Relaxed structures: Os on GaSb(001)

The contact is strained to fit the semiconductor's face, in one or more orientations, and the learned potential PET-MAD chose the terminations. DFT then relaxed each cell, with the semiconductor's middle held.

A periodic cell with two interfaces (Ga50Os136Sb42), relaxed in r2SCAN:
228
Lattice="4.3361 8.6722 0 -8.6722 8.6722 0 0.1864 4.3871 39.4052" pbc="T T T"
Ga -2.168 6.504 0.767
Ga 2.168 6.504 0.767
Ga -6.504 10.84 0.767
Ga -2.168 10.84 0.767
Ga 2.168 10.84 0.767
Ga -2.168 15.176 0.767
Sb -2.168 4.336 2.3
Sb -6.504 8.672 2.3
Sb -2.168 8.672 2.3
Sb 2.168 8.672 2.3
Sb -6.504 13.008 2.3
Sb -2.168 13.008 2.3
Ga 0 4.336 3.833
Ga -4.336 8.672 3.833
Ga 0 8.672 3.833
Ga -4.336 13.008 3.833
Ga 0 13.008 3.833
Ga -4.336 17.344 3.833
Sb 0 2.168 5.366
Sb -4.336 6.504 5.366
Sb 0 6.504 5.366
Sb -4.336 10.84 5.366
Sb 0 10.84 5.366
Sb -4.336 15.176 5.366
Ga -2.099 11.684 6.791
Ga -2.191 14.212 6.787
Ga 2.166 6.559 6.882
Ga 2.15 10.846 6.887
Ga -2.157 6.391 7.032
Ga -6.523 10.877 6.953
Sb -4.567 8.735 7.558
Sb -0.44 4.442 9.183
Sb -0.157 8.657 9.2
Sb -4.989 13.025 9.211
Sb 0.573 13.401 9.203
Sb -4.527 17.332 9.186
Ga -2.784 7.457 9.316
Ga 1.959 10.714 9.341
Ga -1.503 11.319 9.298
Ga -2.355 14.231 9.347
Ga 2.001 6.649 9.351
Ga -7.054 10.964 9.39
Ga -6.004 8.069 9.533
Ga -3.967 10.353 9.485
Os -2.324 3.725 11.341
Os -7.252 9.305 11.445
Os 0.144 10.316 11.438
Os -5.43 11.352 11.442
Os 0.41 3.215 11.499
Os -0.545 5.723 11.524
Os -3.436 6.234 11.496
Os 1.139 7.788 11.48
Os -1.609 8.284 11.49
Os -4.405 8.777 11.509
Os 3.007 9.794 11.476
Os -2.621 10.82 11.548
Os -0.919 12.901 11.454
Os -3.622 13.398 11.518
Os -6.447 13.892 11.479
Os -4.686 15.931 11.507
Os -1.878 15.404 11.58
Os 0.431 11.89 13.546
Os -1.113 2.697 13.571
Os 0.681 4.739 13.594
Os -2.117 5.243 13.559
Os 2.457 6.779 13.584
Os -0.347 7.295 13.601
Os -3.154 7.801 13.605
Os -5.949 8.325 13.611
Os 1.448 9.341 13.562
Os -1.351 9.84 13.59
Os -4.182 10.345 13.608
Os -6.966 10.854 13.572
Os -2.39 12.394 13.622
Os -5.18 12.892 13.598
Os -0.588 14.419 13.607
Os -3.43 14.946 13.621
Os -4.43 17.479 13.594
Os 0.428 3.189 15.72
Os -0.6 5.748 15.725
Os -3.386 6.254 15.728
Os 1.19 7.791 15.719
Os -1.614 8.299 15.725
Os -4.421 8.805 15.739
Os -7.234 9.324 15.724
Os 2.974 9.83 15.717
Os 0.18 10.344 15.71
Os -2.633 10.844 15.732
Os -5.454 11.359 15.728
Os 1.949 12.381 15.707
Os -0.835 12.879 15.722
Os -3.667 13.399 15.735
Os -6.455 13.908 15.721
Os -1.872 15.436 15.732
Os -4.688 15.957 15.737
Os 0.679 4.735 17.876
Os -2.123 5.246 17.881
Os 2.462 6.776 17.886
Os -0.344 7.287 17.882
Os -3.142 7.795 17.887
Os -5.958 8.304 17.883
Os 1.442 9.329 17.878
Os -1.356 9.84 17.881
Os -4.17 10.35 17.883
Os -6.971 10.858 17.886
Os 3.226 11.37 17.878
Os 0.427 11.878 17.881
Os -2.381 12.388 17.884
Os -5.188 12.895 17.89
Os -0.595 14.428 17.882
Os -3.405 14.94 17.88
Os -4.425 17.491 17.887
Os 0.426 3.187 20.021
Os -0.593 5.737 20.019
Os -3.399 6.245 20.019
Os 1.192 7.775 20.018
Os -1.613 8.29 20.019
Os -4.42 8.8 20.02
Os 2.975 9.82 20.014
Os 0.172 10.326 20.023
Os -2.639 10.839 20.025
Os -5.433 11.347 20.023
Os 1.956 12.369 20.017
Os -0.85 12.875 20.018
Os -3.652 13.39 20.023
Os -6.455 13.896 20.018
Os -1.867 15.428 20.026
Os -4.672 15.938 20.024
Os -2.885 17.979 20.019
Os 0.686 4.73 22.178
Os -2.121 5.236 22.18
Os -0.342 7.276 22.178
Os -3.147 7.785 22.181
Os 1.451 9.313 22.175
Os -1.374 9.831 22.181
Os -4.162 10.335 22.192
Os -6.968 10.847 22.17
Os 3.234 11.36 22.173
Os 0.426 11.868 22.168
Os -2.39 12.38 22.191
Os -5.172 12.89 22.193
Os -0.593 14.413 22.181
Os -3.397 14.919 22.184
Os -6.202 15.432 22.174
Os -1.609 16.964 22.181
Os -4.423 17.478 22.174
Os -0.588 5.732 24.32
Os -3.395 6.245 24.321
Os 1.195 7.766 24.298
Os -1.616 8.285 24.315
Os -4.422 8.794 24.32
Os 2.978 9.818 24.284
Os 0.179 10.321 24.282
Os -2.627 10.844 24.336
Os -5.452 11.354 24.315
Os -8.237 11.851 24.296
Os 1.952 12.354 24.297
Os -0.839 12.858 24.304
Os -6.443 13.904 24.317
Os -1.869 15.426 24.32
Os -4.673 15.938 24.302
Os -2.891 17.973 24.284
Os -3.647 13.377 24.364
Os 0.709 4.731 26.401
Os -2.096 5.242 26.398
Os -0.381 7.306 26.408
Os -3.146 7.78 26.425
Os 1.439 9.323 26.399
Os -1.312 9.831 26.405
Os -4.206 10.349 26.414
Os -6.964 10.847 26.368
Os 3.227 11.383 26.402
Os 0.413 11.889 26.38
Os -0.577 14.431 26.385
Os -3.413 14.98 26.42
Os -6.205 15.471 26.382
Os -1.638 16.979 26.425
Os -4.425 17.503 26.402
Os -2.331 12.383 26.518
Os -5.227 12.906 26.518
Ga -2.627 10.517 28.447
Ga -0.618 4.087 28.522
Ga 0.008 9.015 28.513
Ga -3.513 13.591 28.536
Ga -0.513 15.952 28.505
Ga -3.358 16.583 28.545
Sb -1.911 6.752 28.648
Sb 2.945 9.803 28.603
Sb -5.665 10.999 28.637
Sb -0.44 12.905 28.659
Sb -6.59 14.174 28.655
Sb -2.881 9.4 30.79
Ga -0.845 16.76 30.805
Ga -3.937 13.374 30.941
Ga -0.204 8.743 30.988
Ga 3.566 12.967 30.974
Ga -3.257 17.385 30.953
Ga 1.005 12.95 31.228
Sb 0.114 6.474 32.383
Sb -4.126 19.542 32.387
Sb 0.198 10.822 32.547
Sb -4.078 11.252 32.524
Sb -4.147 15.426 32.522
Sb 0.154 15.061 32.57
Ga -1.982 6.555 34.04
Ga -6.318 10.891 34.04
Ga -1.982 10.891 34.04
Ga 2.354 10.891 34.04
Ga -6.318 15.227 34.04
Ga -1.982 15.227 34.04
Sb -1.982 8.723 35.573
Sb 2.354 8.723 35.573
Sb -6.318 13.059 35.573
Sb -1.982 13.059 35.573
Sb 2.354 13.059 35.573
Sb -1.982 17.395 35.573
Ga 0.186 4.387 37.106
Ga -4.15 8.723 37.106
Ga 0.186 8.723 37.106
Ga -4.15 13.059 37.106
Ga 0.186 13.059 37.106
Ga -4.15 17.395 37.106
Sb 0.186 6.555 38.639
Sb -4.15 10.891 38.639
Sb 0.186 10.891 38.639
Sb -4.15 15.227 38.639
Sb 0.186 15.227 38.639
Sb -4.15 19.563 38.639

A periodic cell with two interfaces (Ga39Os117Sb35), relaxed in r2SCAN:
191
Lattice="4.3361 8.6722 0 -8.6722 4.3361 0 -0.2562 0.9693 39.0733" pbc="T T T"
Ga -2.168 2.168 0.766
Ga -6.504 6.504 0.766
Ga -2.168 6.504 0.766
Ga 2.168 6.504 0.766
Ga -2.168 10.84 0.766
Sb -6.504 4.336 2.3
Sb -2.168 4.336 2.3
Sb -6.504 8.672 2.3
Sb -2.168 8.672 2.3
Sb 2.168 8.672 2.3
Ga -4.336 4.336 3.833
Ga 0 4.336 3.833
Ga -4.336 8.672 3.833
Ga 0 8.672 3.833
Ga -4.336 13.008 3.833
Sb 0 2.168 5.366
Sb -4.336 6.504 5.366
Sb 0 6.504 5.366
Sb -4.336 10.84 5.366
Sb 0 10.84 5.366
Ga -2.16 2.246 6.906
Ga -2.18 6.401 6.9
Ga -6.516 6.531 6.943
Ga -2.148 10.529 6.898
Ga 2.164 6.515 7.023
Sb 2.825 8.826 8.434
Sb -6.651 8.673 8.631
Sb -2.17 4.358 8.733
Sb -2.44 8.392 8.725
Sb -5.207 3.418 8.768
Ga -7.29 5.34 8.934
Ga 0.202 9.301 8.944
Ga 1.105 6.413 10.931
Ga -4.823 11.603 10.93
Os 0.028 1.257 11.03
Os -6.612 3.814 11.022
Os 0.585 3.822 11
Os -4.009 4.709 10.993
Os -6.026 6.477 11.043
Os -3.479 7.325 11.049
Os -0.884 8.164 11.033
Os 1.814 8.972 10.995
Os -5.497 9.08 11.02
Os -2.008 2.921 11.073
Os -1.451 5.549 11.055
Os -2.843 9.908 11.065
Os -0.211 10.745 11.066
Os -2.491 4.418 13.143
Os -7.124 5.298 13.13
Os -6.558 7.924 13.12
Os -0.467 2.688 13.18
Os -5.086 3.566 13.167
Os 0.095 5.296 13.225
Os -4.52 6.172 13.158
Os -1.918 7.019 13.157
Os 0.714 7.879 13.194
Os 3.291 8.734 13.225
Os -3.94 8.786 13.161
Os -1.327 9.627 13.156
Os 1.288 10.475 13.175
Os -3.347 11.369 13.232
Os 2.718 6.155 13.277
Os -2.003 2.969 15.337
Os -6.616 3.841 15.348
Os 0.593 3.832 15.349
Os -4.027 4.708 15.321
Os -6.05 6.445 15.327
Os -3.457 7.308 15.324
Os -0.265 10.775 15.323
Os 0.026 1.238 15.353
Os -1.433 5.571 15.354
Os 1.172 6.435 15.37
Os -0.846 8.171 15.351
Os -5.473 9.037 15.362
Os 1.756 9.036 15.362
Os -2.86 9.904 15.362
Os -4.888 11.639 15.375
Os -0.467 2.694 17.546
Os -2.494 4.427 17.536
Os -7.11 5.301 17.522
Os 0.107 5.292 17.549
Os -4.518 6.162 17.541
Os -1.916 7.031 17.528
Os -6.538 7.892 17.53
Os 0.685 7.9 17.543
Os -3.934 8.764 17.533
Os 3.292 8.769 17.536
Os -1.331 9.633 17.537
Os 1.268 10.504 17.539
Os -3.35 11.367 17.543
Os -5.089 3.564 17.568
Os 2.715 6.157 17.554
Os 0.024 1.225 19.72
Os -1.994 2.958 19.729
Os -6.631 3.827 19.712
Os 0.605 3.824 19.72
Os -4.019 4.696 19.706
Os -1.42 5.562 19.719
Os -6.047 6.429 19.733
Os 1.181 6.423 19.702
Os -3.448 7.296 19.709
Os -0.844 8.16 19.716
Os -5.468 9.028 19.724
Os 1.758 9.026 19.717
Os -2.872 9.892 19.73
Os -0.266 10.763 19.706
Os -4.891 11.627 19.703
Os -0.462 2.688 21.926
Os -5.093 3.559 21.905
Os -2.486 4.423 21.899
Os -7.112 5.294 21.905
Os 0.111 5.281 21.917
Os -4.512 6.16 21.909
Os -1.912 7.022 21.916
Os -6.528 7.885 21.93
Os 0.693 7.884 21.914
Os -3.934 8.756 21.929
Os 3.293 8.755 21.915
Os -1.337 9.626 21.891
Os -5.954 10.485 21.923
Os 1.269 10.498 21.89
Os -3.357 11.358 21.906
Os -4.023 4.694 24.049
Os 1.743 9.037 24.045
Os -0.271 10.785 24.038
Os -2.291 12.497 24.049
Os 0.019 1.229 24.079
Os -2.013 2.964 24.089
Os 0.611 3.824 24.102
Os -1.415 5.57 24.081
Os -6.035 6.418 24.107
Os 1.179 6.42 24.062
Os -3.446 7.3 24.087
Os -0.835 8.179 24.062
Os -5.467 9.035 24.096
Os -2.862 9.909 24.104
Os -4.901 11.637 24.069
Os -0.464 2.688 26.23
Os -2.463 4.455 26.216
Os -7.126 5.266 26.222
Os 0.099 5.285 26.22
Os -1.884 7.043 26.173
Os 0.69 7.895 26.185
Os -3.924 8.766 26.242
Os 3.274 8.765 26.163
Os -1.315 9.637 26.224
Os -5.955 10.519 26.217
Os 1.254 10.492 26.223
Os -3.409 11.363 26.237
Ga -5.101 3.56 26.289
Os -4.476 6.149 26.25
Os -6.506 7.878 26.275
Ga 0.224 9.226 28.331
Ga -5.954 6.001 28.397
Ga 1.1 6.658 28.398
Ga -5.339 9.326 28.385
Sb -2.242 2.908 28.494
Sb 0.613 3.771 28.522
Sb -2.848 6.068 28.465
Sb -2.641 9.909 28.533
Sb -4.068 12.943 28.451
Ga -4.896 5.44 30.586
Ga 0.572 9.615 30.733
Ga -5.448 9.591 30.85
Ga 0.755 5.531 30.908
Ga 3.109 9.642 31.064
Sb -4.577 3.168 32.04
Sb -0.249 3.237 32.144
Sb -4.591 7.494 32.203
Sb -0.264 7.573 32.205
Sb -4.608 11.757 32.169
Ga -2.424 3.137 33.708
Ga -6.76 7.473 33.708
Ga -2.424 7.473 33.708
Ga 1.912 7.473 33.708
Ga -2.424 11.81 33.708
Sb -6.76 5.305 35.241
Sb -2.424 5.305 35.241
Sb 1.912 5.305 35.241
Sb -2.424 9.642 35.241
Sb 1.912 9.642 35.241
Ga -0.256 0.969 36.774
Ga -4.592 5.305 36.774
Ga -0.256 5.305 36.774
Ga -4.592 9.642 36.774
Ga -0.256 9.642 36.774
Sb -4.592 3.137 38.307
Sb -0.256 3.137 38.307
Sb -4.592 7.473 38.307
Sb -0.256 7.473 38.307
Sb -4.592 11.81 38.307

A periodic cell with two interfaces (Ga31Os67Sb27), relaxed in r2SCAN:
125
Lattice="8.6722 0 0 0 8.6722 0 -3.108 -4.32 33.5905" pbc="T T T"
Ga 2.168 2.168 0.766
Ga 6.504 2.168 0.766
Ga 2.168 6.504 0.766
Ga 6.504 6.504 0.766
Sb 2.168 0 2.3
Sb 6.504 0 2.3
Sb 2.168 4.336 2.3
Sb 6.504 4.336 2.3
Ga 0 0 3.833
Ga 4.336 0 3.833
Ga 0 4.336 3.833
Ga 4.336 4.336 3.833
Sb 0 2.168 5.366
Sb 4.336 2.168 5.366
Sb 0 6.504 5.366
Sb 4.336 6.504 5.366
Ga 6.541 2.173 6.871
Ga 6.541 6.509 6.871
Ga 2.113 2.172 7.01
Ga 2.113 6.509 7.01
Ga 1.903 0.005 8.44
Sb 6.991 0.006 8.426
Ga 1.905 4.341 8.439
Sb 6.99 4.342 8.427
Sb 4.218 2.177 9.779
Sb 4.217 6.514 9.795
Ga 1.271 2.178 10.265
Ga 1.27 6.513 10.264
Ga 7.136 2.177 10.432
Ga 7.137 6.514 10.429
Os -0.12 0.011 10.749
Os -0.121 4.346 10.749
Os 5.666 0.011 10.839
Os 5.666 4.345 10.839
Os 2.743 0.012 10.852
Os 2.743 4.341 10.852
Os 2.786 2.178 12.435
Os 2.786 6.514 12.429
Os -0.094 2.178 12.495
Os 5.619 2.178 12.463
Os -0.093 6.514 12.492
Os 5.618 6.514 12.462
Os 1.334 0.009 13.106
Os 4.205 0.011 13.112
Os 7.114 0.01 13.075
Os 1.334 4.347 13.105
Os 4.205 4.346 13.111
Os 7.114 4.346 13.075
Os 1.373 2.178 14.702
Os 4.205 2.178 14.709
Os 7.076 2.179 14.684
Os 1.369 6.514 14.702
Os 4.206 6.514 14.705
Os 7.073 6.514 14.681
Os -0.126 0.011 15.461
Os 2.783 0.01 15.49
Os 5.657 0.012 15.479
Os -0.126 4.346 15.461
Os 2.783 4.347 15.49
Os 5.657 4.345 15.479
Os -0.131 -2.157 17.028
Os 2.768 -2.158 17.042
Os 5.677 -2.158 17.039
Os -0.128 2.179 17.038
Os 2.765 2.179 17.045
Os 5.681 2.179 17.049
Os -1.569 0.01 17.794
Os 1.319 0.014 17.787
Os 4.228 0.01 17.797
Os -1.569 4.347 17.794
Os 1.318 4.343 17.787
Os 4.227 4.346 17.797
Os 1.31 -2.158 19.327
Os -1.571 -2.158 19.387
Os 4.227 -2.158 19.385
Os -1.58 2.178 19.395
Os 1.334 2.178 19.353
Os 4.238 2.178 19.395
Os -0.133 0.021 20.141
Os 2.772 0.022 20.125
Os -0.133 4.336 20.142
Os 2.772 4.335 20.126
Os 5.664 0.011 20.172
Os 5.664 4.345 20.172
Os -0.07 -2.158 21.588
Os 2.716 -2.157 21.563
Os 5.662 -2.158 21.668
Os -0.036 2.178 21.67
Os 2.701 2.178 21.654
Os 5.632 2.178 21.679
Os -1.609 0.006 22.45
Os 1.328 0.02 22.435
Os 1.328 4.335 22.438
Os 4.242 0.008 22.453
Os 4.242 4.348 22.452
Os -1.61 4.35 22.45
Ga 3.894 2.18 23.93
Sb -0.945 -2.159 24.015
Sb 3.481 -2.16 24
Sb -1.209 2.179 24.055
Os 1.404 2.174 24.077
Ga 5.526 -0.009 24.719
Ga 5.527 4.366 24.72
Ga 1.371 -0.233 24.918
Ga 1.37 4.591 24.921
Sb 5.571 -2.155 26.587
Sb 5.508 2.179 26.578
Sb 1.269 2.19 26.699
Sb 1.233 -2.154 26.764
Ga -0.94 -2.152 28.225
Ga 3.396 -2.152 28.225
Ga -0.94 2.184 28.225
Ga 3.396 2.184 28.225
Sb -0.94 0.016 29.758
Sb 3.396 0.016 29.758
Sb -0.94 4.352 29.758
Sb 3.396 4.352 29.758
Ga 1.228 0.016 31.291
Ga 5.564 0.016 31.291
Ga 1.228 4.352 31.291
Ga 5.564 4.352 31.291
Sb 1.228 -2.152 32.824
Sb 5.564 -2.152 32.824
Sb 1.228 2.184 32.824
Sb 5.564 2.184 32.824
